Relaxed surfaces of HfSn4Mg3I18 (P3)

Miller indices refer to the conventional cell with roughly a = 13.3 Å, c = 7.6 Å. A slab's termination, or an adsorbate's site, needn't be the most stable one. Unless it was free, the lattice is the bulk crystal's, which may come from another functional.

A (0001) slab (2 Hf, 36 I, 6 Mg and 8 Sn atoms), relaxed in r2SCAN with the first 18 atoms held:
52
Lattice="13.2392 0 0 -6.6196 11.4654 0 0 0 25.6924" pbc="T T F"
I 2.075 1.083 10.851
I 11.263 1.255 10.851
I 6.52 9.127 10.851
I 6.45 1.096 11.03
I -0.134 4.965 10.969
I 9.065 5.037 11.03
I 4.344 5.332 11.03
I 2.387 8.867 10.969
I -2.253 9.099 10.969
I -0.121 2.326 14.7
I 4.479 2.296 14.677
I 9.012 2.731 14.677
I -2.065 6.227 14.663
I 6.368 6.439 14.677
I 2.26 6.563 14.663
I -0.194 10.141 14.663
I 4.666 10.198 14.7
I -4.545 10.407 14.7
I -0.132 2.326 7.542
I 4.486 2.294 7.522
I 9.01 2.738 7.522
I -2.077 6.219 7.487
I 6.364 6.434 7.522
I 2.272 6.558 7.487
I -0.196 10.155 7.487
I 4.671 10.188 7.542
I -4.54 10.417 7.542
Sn 6.62 3.822 9.15
Mg -2.17 3.959 9.207
Sn 2.155 4.159 9.229
Sn -4.095 7.519 9.229
Mg 4.275 7.607 9.207
Sn 1.94 11.252 9.229
Mg -2.106 11.365 9.207
Hf 0 0 9.251
Sn 6.62 3.822 16.308
Hf 0 0 16.41
Mg -2.161 3.956 16.371
Sn 2.146 4.164 16.396
Sn -4.086 7.525 16.396
Mg 4.274 7.616 16.371
Sn 1.94 11.242 16.396
Mg -2.113 11.359 16.371
I 2.083 1.07 18.01
I 11.271 1.269 18.01
I 6.505 9.127 18.01
I -0.133 4.975 18.12
I 2.377 8.863 18.12
I -2.245 9.093 18.12
I 6.435 1.089 18.207
I 9.079 5.028 18.207
I 4.345 5.348 18.207

A (10-11) slab (2 Hf, 36 I, 6 Mg and 8 Sn atoms), relaxed in r2SCAN with the first 19 atoms held:
52
Lattice="13.2392 0 0 6.6196 13.5189 0 0 0 26.8814" pbc="T T F"
I 9.012 9.002 11.547
I 4.479 8.632 11.778
I 13.118 8.67 11.782
Sn 15.389 11.121 12.245
Mg 11.074 10.94 12.334
Sn 6.62 10.795 12.359
I 17.583 13.069 13.151
I 13.105 12.727 13.294
I 9.065 12.82 13.307
I 15.314 5.8 13.575
I 6.425 5.554 13.684
I 11.286 5.622 13.686
Mg 4.511 7.494 14.486
Hf 13.239 7.603 14.463
Sn 8.562 7.409 14.564
I 11.263 9.518 15.159
I 15.314 9.372 15.25
I 6.45 9.477 15.395
I 8.879 2.52 15.579
I 11.93 2.267 7.234
I 6.56 2.187 7.32
I 2.509 2.248 7.508
Sn 8.784 3.936 8.169
I 11.916 5.994 8.621
Hf 13.662 3.905 8.65
Mg 4.749 3.754 8.866
I 15.824 5.752 8.891
I 6.739 5.755 9.233
I 15.418 12.186 9.388
I 6.382 12.358 9.529
I 11.175 11.927 9.643
Mg 10.775 0.248 10.434
Sn 2.664 0.46 10.536
I 9.313 2.657 10.754
I 13.462 2.965 11.149
I 4.675 2.562 11.324
I 4.448 2.41 15.509
I 13.038 2.407 15.749
Sn 2.499 4.323 16.641
Mg 10.838 4.25 16.632
I 13.108 6.54 17.051
I 4.402 6.569 17.168
I 8.959 6.334 17.27
I 17.856 12.478 17.441
I 13.124 12.701 17.551
I 9.057 12.801 17.682
Mg 4.552 1.196 18.026
Sn 8.697 1.141 18.246
Sn 13.192 0.916 18.367
I 6.488 2.816 19.34
I 2.592 3.072 19.326
I 11.039 3.413 19.251

A (01-11) slab (2 Hf, 36 I, 6 Mg and 8 Sn atoms), relaxed in r2SCAN with the first 30 atoms held:
52
Lattice="13.2392 0 0 -6.6196 13.5189 0 0 0 29.4597" pbc="T T F"
I 6.814 4.006 11.609
I 1.954 3.977 11.671
Sn -2.527 7.142 11.689
Mg 2.346 7.057 11.717
I 11.165 3.8 11.782
I 6.754 10.233 11.809
I -2.445 10.204 11.898
I 2.275 9.955 12.054
I 8.76 0.943 13.539
I 0.121 0.93 13.575
Mg 8.728 3.876 13.704
Sn 4.677 3.983 13.662
I 4.228 0.574 13.77
Hf 0 3.808 13.792
I 0.099 6.642 13.914
I 4.233 6.925 13.876
I 8.872 6.728 13.999
I -4.554 11.12 15.61
Sn 6.62 0.517 15.738
I 11.164 3.739 15.727
I 0.252 10.948 15.734
I 1.976 3.593 15.818
I 4.36 10.835 15.788
Mg 2.166 0.43 15.857
I 6.789 3.823 15.885
Sn 11.089 0.271 15.981
I 6.814 7.801 17.683
Sn -2.527 10.937 17.764
Mg 2.346 10.852 17.792
I 0.134 0.509 17.883
I 6.689 10.258 7.585
I -2.531 10.615 7.936
I 8.749 7.059 9.497
I 0.179 7.454 9.576
Mg -4.685 9.817 9.575
I 4.338 7.203 9.657
Sn 4.596 10.12 9.805
Sn -0.242 10.35 9.902
I 1.882 7.869 17.699
I -1.963 7.56 17.782
I 4.163 0.528 17.954
I 8.931 0.199 18.164
I 8.955 4.737 19.571
Sn 4.784 7.588 19.768
Hf -0.092 7.91 19.835
Mg 8.67 7.406 19.856
I -4.363 10.442 19.969
I 4.214 10.469 19.953
I 0.136 10.616 20.157
I 1.634 6.468 21.358
I -2.088 7.508 21.701
I 6.745 7.648 21.951
